Relaxed structures from a DFT study of F on O's site in Al2O3 (R-3c)

They can include metastable forms, forms that only their symmetry keeps from distorting, and reference structures, such as a clean host or a free molecule. Many lattices were held, and may come from another functional. Learned potentials proposed many of the starting structures, and made any amorphous part.

A supercell with the defect (32 Al, 1 F and 47 O atoms, charge +1), relaxed in r2SCAN:
80
Lattice="4.7596 8.2438 0 9.5191 0 0 4.7596 -2.7479 -8.6642" pbc="T T T"
Al 9.499 -0.007 -8.443
Al 14.282 0.005 -8.416
Al 11.898 4.124 -8.422
Al 16.67 4.135 -8.427
O 5.682 -1.372 -7.579
O 10.45 -1.348 -7.576
O 7.862 -0.113 -7.582
O 10.205 1.489 -7.601
O 15.006 1.503 -7.572
O 12.83 2.735 -7.556
O 8.055 2.757 -7.581
O 10.252 4.003 -7.573
O 15.01 4.041 -7.605
O 12.629 5.61 -7.583
O 17.392 5.625 -7.574
O 12.639 -0.079 -7.55
Al 11.809 1.383 -6.816
Al 7.148 1.371 -6.742
Al 9.527 5.498 -6.739
Al 14.283 5.531 -6.744
Al 7.139 -1.379 -6.262
Al 9.507 2.759 -6.258
Al 14.351 2.838 -6.339
Al 11.916 -1.368 -6.248
O 4.047 -1.476 -5.405
O 8.796 -1.488 -5.421
O 6.41 0.108 -5.41
O 11.216 0.148 -5.406
O 8.603 1.374 -5.415
F 13.483 1.374 -5.415
O 6.411 2.639 -5.421
O 11.217 2.599 -5.425
O 8.795 4.235 -5.41
O 13.565 4.222 -5.425
O 10.982 5.488 -5.413
O 15.742 5.504 -5.417
Al 9.507 -0.011 -4.573
Al 7.139 4.127 -4.568
Al 11.916 4.116 -4.582
Al 4.831 -0.09 -4.492
Al 7.149 1.377 -4.089
Al 9.524 5.461 -4.087
Al 14.286 5.494 -4.091
Al 11.809 1.365 -4.015
O 3.31 0.013 -3.276
O 8.055 -0.009 -3.25
O 5.487 1.247 -3.258
O 12.638 2.828 -3.28
O 5.682 4.12 -3.253
O 10.45 4.097 -3.255
O 12.633 5.369 -3.256
O 15.01 6.99 -3.258
O 10.206 1.261 -3.23
O 7.862 2.863 -3.248
O 7.87 5.384 -3.247
O 10.249 6.953 -3.225
Al 4.763 2.744 -2.414
Al 9.5 2.755 -2.387
Al 7.138 6.868 -2.409
Al 11.91 6.857 -2.403
Al 4.765 0.002 -1.891
Al 9.509 0.002 -1.915
Al 7.13 4.123 -1.928
Al 11.897 4.116 -1.93
O 1.652 -0.112 -1.09
O 6.417 -0.111 -1.079
O 4.026 1.484 -1.085
O 8.784 1.493 -1.069
O 6.215 2.748 -1.082
O 10.974 2.748 -1.083
O 4.026 4.002 -1.098
O 8.786 4.011 -1.082
O 6.411 5.607 -1.076
O 11.176 5.605 -1.088
O 8.592 6.87 -1.083
O 13.357 6.87 -1.083
Al 4.749 5.494 -0.252
Al 9.525 5.493 -0.276
Al 2.371 1.373 -0.239
Al 7.137 1.379 -0.236

A supercell with the defect (32 Al, 1 F and 47 O atoms, charge +1), relaxed in HSE06:
80
Lattice="4.7596 8.2438 0 9.5191 0 0 4.7596 -2.7479 -8.6642" pbc="T T T"
Al 9.499 -0.007 -8.442
Al 14.282 0.005 -8.415
Al 11.898 4.124 -8.421
Al 16.67 4.135 -8.426
O 5.682 -1.371 -7.579
O 10.45 -1.348 -7.577
O 7.862 -0.114 -7.582
O 12.638 -0.079 -7.55
O 10.204 1.489 -7.6
O 15.007 1.504 -7.574
O 12.83 2.735 -7.557
O 8.055 2.757 -7.581
O 10.252 4.003 -7.572
O 15.009 4.041 -7.605
O 12.628 5.61 -7.583
O 17.392 5.625 -7.574
Al 11.809 1.384 -6.818
Al 7.149 1.371 -6.743
Al 9.527 5.498 -6.74
Al 14.283 5.533 -6.745
Al 7.139 -1.378 -6.261
Al 9.507 2.759 -6.257
Al 14.352 2.84 -6.34
Al 11.917 -1.368 -6.247
O 4.048 -1.476 -5.405
O 8.796 -1.488 -5.421
O 6.41 0.108 -5.409
O 11.216 0.148 -5.406
O 8.603 1.374 -5.415
F 13.484 1.374 -5.415
O 6.411 2.639 -5.422
O 11.217 2.598 -5.425
O 8.795 4.235 -5.41
O 13.566 4.223 -5.426
O 10.982 5.488 -5.413
O 15.741 5.504 -5.417
Al 9.507 -0.011 -4.574
Al 7.139 4.126 -4.569
Al 11.916 4.116 -4.583
Al 4.833 -0.092 -4.49
Al 7.149 1.377 -4.088
Al 9.523 5.459 -4.086
Al 14.286 5.494 -4.09
Al 11.809 1.365 -4.013
O 3.311 0.014 -3.275
O 8.055 -0.009 -3.25
O 5.488 1.246 -3.257
O 12.637 2.828 -3.28
O 5.682 4.119 -3.253
O 10.45 4.097 -3.254
O 12.633 5.368 -3.256
O 15.01 6.99 -3.258
O 10.205 1.26 -3.23
O 7.861 2.863 -3.248
O 7.87 5.383 -3.247
O 10.249 6.952 -3.225
Al 4.763 2.744 -2.415
Al 9.499 2.755 -2.389
Al 7.138 6.868 -2.41
Al 11.911 6.857 -2.404
Al 4.766 0.003 -1.888
Al 9.509 0.002 -1.913
Al 7.13 4.123 -1.927
Al 11.896 4.116 -1.929
O 1.652 -0.112 -1.09
O 6.417 -0.111 -1.078
O 4.026 1.484 -1.084
O 8.784 1.493 -1.069
O 6.214 2.748 -1.082
O 10.974 2.748 -1.083
O 4.025 4.002 -1.098
O 8.787 4.01 -1.082
O 6.411 5.607 -1.076
O 11.176 5.606 -1.089
O 8.591 6.87 -1.083
O 13.356 6.87 -1.083
Al 4.749 5.494 -0.253
Al 9.525 5.493 -0.278
Al 2.37 1.373 -0.24
Al 7.137 1.38 -0.238

A supercell with the defect (32 Al, 1 F and 47 O atoms, charge +1), relaxed in PBEsol:
80
Lattice="4.7596 8.2438 0 9.5191 0 0 4.7596 -2.7479 -8.6642" pbc="T T T"
Al 9.499 -0.007 -8.44
Al 14.283 0.005 -8.415
Al 11.898 4.123 -8.42
Al 16.67 4.135 -8.426
O 5.683 -1.372 -7.579
O 10.452 -1.348 -7.576
O 7.862 -0.115 -7.582
O 10.203 1.49 -7.599
O 15.005 1.504 -7.572
O 12.832 2.735 -7.557
O 8.056 2.757 -7.581
O 10.251 4.002 -7.572
O 15.008 4.042 -7.608
O 12.628 5.611 -7.583
O 17.391 5.626 -7.575
O 12.64 -0.081 -7.55
Al 11.812 1.382 -6.817
Al 7.149 1.372 -6.744
Al 9.526 5.498 -6.741
Al 14.282 5.532 -6.746
Al 7.138 -1.378 -6.26
Al 9.509 2.758 -6.255
Al 14.35 2.839 -6.337
Al 11.915 -1.37 -6.246
O 4.047 -1.478 -5.405
O 8.796 -1.489 -5.421
O 6.409 0.11 -5.411
O 11.216 0.148 -5.406
O 8.601 1.374 -5.415
F 13.475 1.375 -5.414
O 6.411 2.637 -5.421
O 11.218 2.598 -5.425
O 8.795 4.236 -5.41
O 13.565 4.224 -5.426
O 10.98 5.489 -5.412
O 15.739 5.503 -5.417
Al 9.508 -0.01 -4.576
Al 7.138 4.126 -4.57
Al 11.915 4.118 -4.584
Al 4.831 -0.09 -4.493
Al 7.149 1.377 -4.087
Al 9.523 5.461 -4.085
Al 14.286 5.495 -4.089
Al 11.812 1.366 -4.013
O 3.313 0.013 -3.276
O 8.056 -0.009 -3.251
O 5.486 1.246 -3.258
O 12.638 2.831 -3.28
O 5.682 4.12 -3.252
O 10.452 4.096 -3.255
O 12.632 5.368 -3.256
O 15.01 6.992 -3.258
O 10.203 1.26 -3.231
O 7.861 2.865 -3.248
O 7.869 5.383 -3.247
O 10.247 6.952 -3.222
Al 4.764 2.744 -2.415
Al 9.5 2.755 -2.39
Al 7.138 6.869 -2.411
Al 11.911 6.857 -2.405
Al 4.766 0.002 -1.889
Al 9.509 0.001 -1.913
Al 7.13 4.123 -1.925
Al 11.897 4.116 -1.928
O 1.653 -0.114 -1.091
O 6.419 -0.111 -1.079
O 4.027 1.485 -1.085
O 8.786 1.494 -1.069
O 6.214 2.748 -1.082
O 10.973 2.748 -1.084
O 4.027 4.001 -1.097
O 8.787 4.009 -1.082
O 6.412 5.608 -1.076
O 11.178 5.606 -1.088
O 8.59 6.87 -1.083
O 13.356 6.87 -1.083
Al 4.749 5.494 -0.253
Al 9.525 5.494 -0.278
Al 2.371 1.372 -0.241
Al 7.138 1.38 -0.238

A supercell with the defect (32 Al, 1 F and 47 O atoms, charge +1), relaxed in RPBE:
80
Lattice="4.7596 8.2438 0 9.5191 0 0 4.7596 -2.7479 -8.6642" pbc="T T T"
Al 9.499 -0.007 -8.441
Al 14.283 0.005 -8.415
Al 11.898 4.123 -8.42
Al 16.671 4.135 -8.426
O 5.679 -1.372 -7.579
O 10.448 -1.347 -7.575
O 7.863 -0.111 -7.582
O 10.204 1.486 -7.599
O 15.008 1.501 -7.573
O 12.828 2.735 -7.557
O 8.052 2.758 -7.58
O 10.254 4.005 -7.572
O 15.01 4.046 -7.608
O 12.63 5.607 -7.583
O 17.393 5.622 -7.574
O 12.642 -0.078 -7.549
Al 11.812 1.383 -6.817
Al 7.149 1.372 -6.744
Al 9.526 5.497 -6.741
Al 14.282 5.532 -6.746
Al 7.138 -1.378 -6.26
Al 9.509 2.758 -6.255
Al 14.351 2.84 -6.339
Al 11.915 -1.369 -6.246
O 4.045 -1.474 -5.406
O 8.794 -1.485 -5.421
O 6.407 0.106 -5.411
O 11.214 0.145 -5.406
O 8.605 1.374 -5.415
F 13.48 1.375 -5.415
O 6.409 2.641 -5.42
O 11.215 2.602 -5.425
O 8.793 4.233 -5.41
O 13.563 4.22 -5.425
O 10.984 5.489 -5.412
O 15.744 5.503 -5.417
Al 9.509 -0.01 -4.576
Al 7.138 4.126 -4.57
Al 11.915 4.117 -4.584
Al 4.831 -0.092 -4.492
Al 7.149 1.377 -4.087
Al 9.523 5.46 -4.085
Al 14.286 5.495 -4.089
Al 11.811 1.366 -4.013
O 3.309 0.013 -3.275
O 8.052 -0.009 -3.251
O 5.489 1.249 -3.258
O 12.64 2.827 -3.28
O 5.679 4.12 -3.252
O 10.448 4.096 -3.256
O 12.634 5.371 -3.256
O 15.012 6.988 -3.258
O 10.205 1.264 -3.231
O 7.863 2.861 -3.248
O 7.871 5.386 -3.247
O 10.25 6.947 -3.222
Al 4.764 2.744 -2.415
Al 9.499 2.755 -2.39
Al 7.138 6.869 -2.411
Al 11.911 6.857 -2.405
Al 4.766 0.002 -1.888
Al 9.509 0.002 -1.913
Al 7.13 4.124 -1.926
Al 11.898 4.116 -1.929
O 1.651 -0.11 -1.091
O 6.417 -0.107 -1.079
O 4.025 1.482 -1.085
O 8.784 1.49 -1.069
O 6.218 2.748 -1.082
O 10.978 2.748 -1.084
O 4.025 4.004 -1.097
O 8.785 4.013 -1.082
O 6.41 5.604 -1.076
O 11.176 5.602 -1.088
O 8.594 6.87 -1.083
O 13.36 6.87 -1.083
Al 4.749 5.494 -0.253
Al 9.525 5.494 -0.279
Al 2.371 1.372 -0.241
Al 7.138 1.38 -0.237
